Relaxed structures: R-3m Sb2Te3(0001) on R-3m RbErO2(0001)

7 cells of Sb2Te3(0001) on 12 of RbErO2(0001), with [41-50] along [01-10]; the film is strained by +4.7% and +4.7% in the plane and −6.9% along its normal. The learned potential PET-MAD placed the film on the substrate, for up to three pairs of terminations. DFT then relaxed up to 6 Å on each side of the interface, with the rest of the substrate held and the rest of the film rigid, and the same atoms of each slab alone.

The interface (36 Er, 72 O, 36 Rb, 42 Sb and 63 Te atoms), relaxed in r2SCAN+rVV10:
249
Lattice="-10.2743 5.9318 0 -10.2743 -5.9318 0 0 0 64" pbc="T T F"
Rb -8.69 -3.042 7.629
Rb -17.252 -0.076 7.629
Rb -10.402 -0.076 7.629
Rb -3.553 -0.076 7.629
Rb -12.114 2.89 7.629
Rb -5.265 2.89 7.629
O -6.916 -3.99 9.473
O -15.477 -1.024 9.473
O -8.628 -1.024 9.473
O -1.778 -1.024 9.473
O -10.34 1.942 9.473
O -3.491 1.942 9.473
O -10.233 -3.927 9.58
O -18.795 -0.961 9.58
O -11.946 -0.961 9.58
O -5.096 -0.961 9.58
O -13.658 2.005 9.58
O -6.808 2.005 9.58
Er -11.981 -4.937 10.578
Er -13.694 -1.972 10.578
Er -6.844 -1.972 10.578
Er -15.406 0.994 10.578
Er -8.556 0.994 10.578
Er -10.269 3.96 10.578
Er -8.576 -4.949 10.726
Er -10.289 -1.983 10.726
Er -3.439 -1.983 10.726
Er -12.001 0.983 10.726
Er -5.152 0.983 10.726
Er -6.864 3.949 10.726
O -12.025 -2.985 11.809
O -5.175 -2.985 11.809
O -13.737 -0.019 11.809
O -6.888 -0.019 11.809
O -0.038 -0.019 11.809
O -8.6 2.947 11.809
O -15.39 -2.95 11.861
O -8.541 -2.95 11.861
O -17.102 0.016 11.861
O -10.253 0.016 11.861
O -3.403 0.016 11.861
O -11.965 2.982 11.861
Rb -10.274 -3.955 13.912
Rb -6.849 -3.955 13.912
Rb -15.411 -0.989 13.912
Rb -11.987 -0.989 13.912
Rb -8.562 -0.989 13.912
Rb -5.137 -0.989 13.912
Rb -1.712 -0.989 13.912
Rb -13.699 1.977 13.912
Rb -10.274 1.977 13.912
Rb -6.849 1.977 13.912
Rb -3.425 1.977 13.912
Rb -8.562 4.943 13.912
O -8.562 -4.943 16.015
O -13.699 -1.977 16.015
O -10.274 -1.977 16.015
O -6.849 -1.977 16.015
O -3.425 -1.977 16.015
O -15.411 0.989 16.015
O -11.987 0.989 16.015
O -8.562 0.989 16.015
O -5.137 0.989 16.015
O -1.712 0.989 16.015
O -10.274 3.955 16.015
O -6.849 3.955 16.015
Er -11.987 -2.966 17.145
Er -8.562 -2.966 17.145
Er -5.137 -2.966 17.145
Er -17.124 0 17.145
Er -13.699 0 17.145
Er -10.274 0 17.145
Er -6.849 0 17.145
Er -3.425 0 17.145
Er 0 0 17.145
Er -11.987 2.966 17.145
Er -8.562 2.966 17.145
Er -5.137 2.966 17.145
O -10.274 -3.955 18.275
O -6.849 -3.955 18.275
O -15.411 -0.989 18.275
O -11.987 -0.989 18.275
O -8.562 -0.989 18.275
O -5.137 -0.989 18.275
O -1.712 -0.989 18.275
O -13.699 1.977 18.275
O -10.274 1.977 18.275
O -6.849 1.977 18.275
O -3.425 1.977 18.275
O -8.562 4.943 18.275
Rb -8.562 -4.943 20.378
Rb -13.699 -1.977 20.378
Rb -10.274 -1.977 20.378
Rb -6.849 -1.977 20.378
Rb -3.425 -1.977 20.378
Rb -15.411 0.989 20.378
Rb -11.987 0.989 20.378
Rb -8.562 0.989 20.378
Rb -5.137 0.989 20.378
Rb -1.712 0.989 20.378
Rb -10.274 3.955 20.378
Rb -6.849 3.955 20.378
O -8.586 -2.978 22.441
O -17.146 -0.012 22.439
O -10.3 -0.016 22.441
O -3.451 -0.011 22.416
O -12.009 2.947 22.424
O -5.164 2.957 22.43
O -10.235 -5.906 22.479
O -11.954 -2.941 22.488
O -13.667 0.014 22.494
O -6.827 0.017 22.481
O -15.384 2.98 22.482
O -8.53 2.984 22.483
Er -13.693 -3.946 23.539
Er -1.702 -0.982 23.523
Er -10.266 1.98 23.549
Er -6.842 -3.95 23.56
Er -15.404 -0.984 23.562
Er -8.558 -0.984 23.564
Er -10.283 -3.959 23.687
Er -12 -0.995 23.696
Er -5.153 -0.998 23.664
Er -13.709 1.97 23.686
Er -6.866 1.971 23.674
Er -8.568 4.942 23.69
O -13.751 -2.014 24.65
O -6.893 -2.002 24.646
O -15.456 0.964 24.647
O -8.611 0.966 24.649
O -1.76 0.957 24.622
O -10.32 3.936 24.622
O -8.502 -4.908 24.749
O -17.067 -1.946 24.744
O -3.362 -1.939 24.714
O -11.926 1.032 24.744
O -5.083 1.017 24.715
O -10.218 -1.942 24.751
Rb -15.361 -2.974 26.645
Rb -3.334 0.046 26.569
Rb -11.831 3.099 26.622
Rb -8.47 -2.907 26.67
Rb -16.976 0.076 26.69
Rb -10.196 0.071 26.685
Te -6.3 -3.161 29.988
Te -10.693 -2.305 29.988
Te -15.123 -1.428 30.038
Te -7.767 1.082 29.969
Te -9.234 5.323 29.965
Te -3.379 0.248 30.111
Te -12.172 1.888 30.061
Sb -8.733 -3.97 31.584
Sb -5.841 -0.567 31.639
Sb -10.193 0.236 31.626
Sb -7.3 3.675 31.588
Sb -13.151 -3.129 31.683
Sb -14.64 1.109 31.659
Sb -11.665 4.476 31.676
Te -11.201 -4.835 33.468
Te -8.261 -1.463 33.481
Te -12.66 -0.59 33.482
Te -17.075 0.244 33.469
Te -5.323 1.947 33.464
Te -9.728 2.786 33.475
Te -14.125 3.646 33.477
Sb -6.299 -3.137 35.399
Sb -10.702 -2.29 35.399
Sb -15.105 -1.442 35.399
Sb -19.509 -0.595 35.399
Sb -3.363 0.253 35.399
Sb -7.767 1.1 35.399
Sb -12.17 1.948 35.399
Te -8.747 -3.984 37.002
Te -13.15 -3.136 37.002
Te -5.811 -0.594 37.002
Te -10.214 0.253 37.002
Te -14.618 1.101 37.002
Te -7.279 3.643 37.002
Te -11.682 4.49 37.002
Te -11.198 -4.828 39.711
Te -8.263 -1.438 39.711
Te -12.666 -0.591 39.711
Te -17.069 0.256 39.711
Te -5.327 1.951 39.711
Te -9.73 2.799 39.711
Te -14.134 3.646 39.711
Sb -6.306 -3.135 41.314
Sb -10.709 -2.288 41.314
Sb -15.112 -1.44 41.314
Sb -19.516 -0.593 41.314
Sb -3.37 0.255 41.314
Sb -7.774 1.102 41.314
Sb -12.177 1.95 41.314
Te -8.748 -3.984 43.191
Te -13.151 -3.136 43.191
Te -5.813 -0.594 43.191
Te -10.216 0.254 43.191
Te -14.619 1.101 43.191
Te -7.28 3.643 43.191
Te -11.684 4.49 43.191
Sb -11.191 -4.832 45.065
Sb -8.256 -1.442 45.065
Sb -12.659 -0.595 45.065
Sb -17.062 0.253 45.065
Sb -5.32 1.947 45.065
Sb -9.724 2.795 45.065
Sb -14.127 3.642 45.065
Te -6.3 -3.136 46.667
Te -10.704 -2.289 46.667
Te -15.107 -1.441 46.667
Te -19.51 -0.594 46.667
Te -3.365 0.253 46.667
Te -7.768 1.101 46.667
Te -12.171 1.948 46.667
Te -8.752 -3.981 49.377
Te -13.155 -3.133 49.377
Te -5.816 -0.591 49.377
Te -10.22 0.256 49.377
Te -14.623 1.104 49.377
Te -7.284 3.646 49.377
Te -11.687 4.494 49.377
Sb -11.198 -4.83 50.979
Sb -8.263 -1.44 50.979
Sb -12.666 -0.593 50.979
Sb -17.07 0.255 50.979
Sb -5.327 1.949 50.979
Sb -9.731 2.797 50.979
Sb -14.134 3.644 50.979
Te -6.306 -3.134 52.858
Te -10.709 -2.287 52.858
Te -15.112 -1.439 52.858
Te -19.516 -0.592 52.858
Te -3.37 0.255 52.858
Te -7.774 1.103 52.858
Te -12.177 1.95 52.858
Sb -8.752 -3.985 54.759
Sb -13.156 -3.138 54.759
Sb -5.817 -0.595 54.759
Sb -10.22 0.252 54.759
Sb -14.623 1.1 54.759
Sb -7.285 3.642 54.759
Sb -11.688 4.489 54.759
Te -11.198 -4.833 56.352
Te -8.263 -1.443 56.352
Te -12.666 -0.596 56.352
Te -17.069 0.252 56.352
Te -5.327 1.947 56.352
Te -9.731 2.794 56.352
Te -14.134 3.641 56.352

The strained slab of R-3m Sb2Te3(0001) alone (42 Sb and 63 Te atoms), relaxed in r2SCAN+rVV10:
105
Lattice="-10.2743 5.9318 0 -10.2743 -5.9318 0 0 0 40.32" pbc="T T F"
Te -6.304 -3.144 6.996
Te -10.71 -2.296 6.996
Te -15.112 -1.451 6.995
Te -3.37 0.243 6.993
Te -7.774 1.093 6.993
Te -12.177 1.937 6.998
Te -9.238 5.331 6.993
Sb -8.748 -3.988 8.594
Sb -13.152 -3.146 8.592
Sb -5.814 -0.599 8.591
Sb -10.215 0.247 8.594
Sb -14.623 1.094 8.594
Sb -7.282 3.637 8.594
Sb -11.682 4.487 8.591
Te -11.198 -4.838 10.494
Te -8.265 -1.446 10.495
Te -12.666 -0.6 10.494
Te -17.07 0.248 10.496
Te -5.329 1.943 10.495
Te -9.73 2.79 10.496
Te -14.133 3.637 10.491
Sb -6.307 -3.143 12.374
Sb -10.71 -2.296 12.374
Sb -15.114 -1.448 12.374
Sb -3.371 0.246 12.374
Sb -7.775 1.094 12.374
Sb -12.178 1.941 12.374
Sb -9.242 5.331 12.374
Te -8.755 -3.99 13.977
Te -13.158 -3.142 13.977
Te -5.819 -0.6 13.977
Te -10.222 0.247 13.977
Te -14.626 1.095 13.977
Te -7.287 3.637 13.977
Te -11.69 4.484 13.977
Te -11.206 -4.834 16.686
Te -8.271 -1.445 16.686
Te -12.674 -0.597 16.686
Te -17.077 0.25 16.686
Te -5.335 1.945 16.686
Te -9.739 2.793 16.686
Te -14.142 3.64 16.686
Sb -6.314 -3.141 18.289
Sb -10.717 -2.294 18.289
Sb -15.121 -1.446 18.289
Sb -3.379 0.248 18.289
Sb -7.782 1.096 18.289
Sb -12.185 1.943 18.289
Sb -9.25 5.333 18.289
Te -8.756 -3.99 20.166
Te -13.159 -3.142 20.166
Te -5.821 -0.6 20.166
Te -10.224 0.247 20.166
Te -14.627 1.095 20.166
Te -7.288 3.637 20.166
Te -11.692 4.484 20.166
Sb -11.2 -4.838 22.04
Sb -8.264 -1.448 22.04
Sb -12.667 -0.601 22.04
Sb -17.07 0.246 22.04
Sb -5.328 1.941 22.04
Sb -9.732 2.789 22.04
Sb -14.135 3.636 22.04
Te -6.308 -3.142 23.642
Te -10.712 -2.295 23.642
Te -15.115 -1.448 23.642
Te -3.373 0.247 23.642
Te -7.776 1.095 23.642
Te -12.179 1.942 23.642
Te -9.244 5.332 23.642
Te -8.76 -3.987 26.352
Te -13.163 -3.139 26.352
Te -5.825 -0.597 26.352
Te -10.228 0.25 26.352
Te -14.631 1.098 26.352
Te -7.292 3.64 26.352
Te -11.696 4.487 26.352
Sb -11.207 -4.836 27.954
Sb -8.271 -1.446 27.954
Sb -12.674 -0.599 27.954
Sb -17.078 0.248 27.954
Sb -5.336 1.943 27.954
Sb -9.739 2.791 27.954
Sb -14.142 3.638 27.954
Te -6.314 -3.14 29.833
Te -10.717 -2.293 29.833
Te -15.12 -1.446 29.833
Te -3.378 0.249 29.833
Te -7.782 1.097 29.833
Te -12.185 1.944 29.833
Te -9.249 5.334 29.833
Sb -8.761 -3.991 31.734
Sb -13.164 -3.144 31.734
Sb -5.825 -0.601 31.734
Sb -10.228 0.246 31.734
Sb -14.631 1.093 31.734
Sb -7.293 3.636 31.734
Sb -11.696 4.483 31.734
Te -11.206 -4.839 33.327
Te -8.271 -1.449 33.327
Te -12.674 -0.602 33.327
Te -17.078 0.246 33.327
Te -5.335 1.94 33.327
Te -9.739 2.788 33.327
Te -14.142 3.635 33.327
